Relaxed crystal structures

MgRu6P4 (P-6m2), relaxed in r2SCAN+rVV10:
{"group": "P-6m2", "cell": {"a": 6.959, "c": 3.536}, "sites": [["Mg", "1a", 0, 0, 0], ["Ru", "3j", 0.5375, 0.4625, 0], ["Ru", "3k", 0.1953, 0.8047, 0.5], ["P", "1c", "1/3", "2/3", 0], ["P", "3k", 0.8141, 0.1859, 0.5]]}

MgRh6P4 (P-6m2), relaxed in r2SCAN+rVV10:
{"group": "P-6m2", "cell": {"a": 7.011, "c": 3.521}, "sites": [["Mg", "1a", 0, 0, 0], ["Rh", "3j", 0.5339, 0.4661, 0], ["Rh", "3k", 0.1924, 0.8076, 0.5], ["P", "1c", "1/3", "2/3", 0], ["P", "3k", 0.8134, 0.1866, 0.5]]}

BaMgHgP (P4/nmm), relaxed in r2SCAN+rVV10:
{"group": "P4/nmm", "origin": 2, "cell": {"a": 4.267, "c": 12.047}, "sites": [["Hg", "2a", 0.75, 0.25, 0], ["Mg", "2b", 0.75, 0.25, 0.5], ["Ba", "2c", 0.25, 0.25, 0.2368], ["P", "2c", 0.25, 0.25, 0.6225]]}

Na2MgP (P4/nmm), relaxed in r2SCAN+rVV10:
{"group": "P4/nmm", "origin": 2, "cell": {"a": 4.284, "c": 10.901}, "sites": [["Mg", "2a", 0.75, 0.25, 0], ["P", "2c", 0.25, 0.25, 0.1341], ["Na", "2c", 0.25, 0.25, 0.7664], ["Na", "2c", 0.25, 0.25, 0.4054]]}

NaMg2AgP (P4/nmm), relaxed in r2SCAN+rVV10:
{"group": "P4/nmm", "origin": 2, "cell": {"a": 4.269, "c": 10.982}, "sites": [["Ag", "2c", 0.25, 0.25, 0.9822], ["Mg", "4f", 0.75, 0.25, 0.182], ["P", "2c", 0.25, 0.25, 0.3189], ["Na", "2c", 0.25, 0.25, 0.5839]]}

Na3MgP (P4/nmm), relaxed in r2SCAN+rVV10:
{"group": "P4/nmm", "origin": 2, "cell": {"a": 4.304, "c": 14.725}, "sites": [["Mg", "2a", 0.75, 0.25, 0], ["P", "2c", 0.25, 0.25, 0.0988], ["Na", "2c", 0.25, 0.25, 0.8282], ["Na", "2c", 0.25, 0.25, 0.3], ["Na", "2c", 0.25, 0.25, 0.5632]]}

Na2MgHgP (P4/nmm), relaxed in r2SCAN+rVV10:
{"group": "P4/nmm", "origin": 2, "cell": {"a": 4.331, "c": 12.789}, "sites": [["Mg", "2a", 0.75, 0.25, 0], ["P", "2c", 0.25, 0.25, 0.1114], ["Na", "2c", 0.25, 0.25, 0.7955], ["Na", "2c", 0.25, 0.25, 0.3321], ["Hg", "2b", 0.75, 0.25, 0.5]]}

Cs2Mg4In2P3 (I4/mmm), relaxed in r2SCAN+rVV10:
{"group": "I4/mmm", "cell": {"a": 4.294, "c": 34.936}, "sites": [["Cs", "4e", 0, 0, 0.148], ["Mg", "8g", 0, 0.5, 0.0469], ["In", "4e", 0, 0, 0.2615], ["P", "2a", 0, 0, 0], ["P", "4e", 0, 0, 0.4162]]}

Cs2Mg4In2P3 (I4/mmm), relaxed in LDA:
{"group": "I4/mmm", "cell": {"a": 4.255, "c": 33.986}, "sites": [["P", "2a", 0, 0, 0], ["Mg", "8g", 0, 0.5, 0.0476], ["P", "4e", 0, 0, 0.4142], ["Cs", "4e", 0, 0, 0.1473], ["In", "4d", 0, 0.5, 0.25]]}
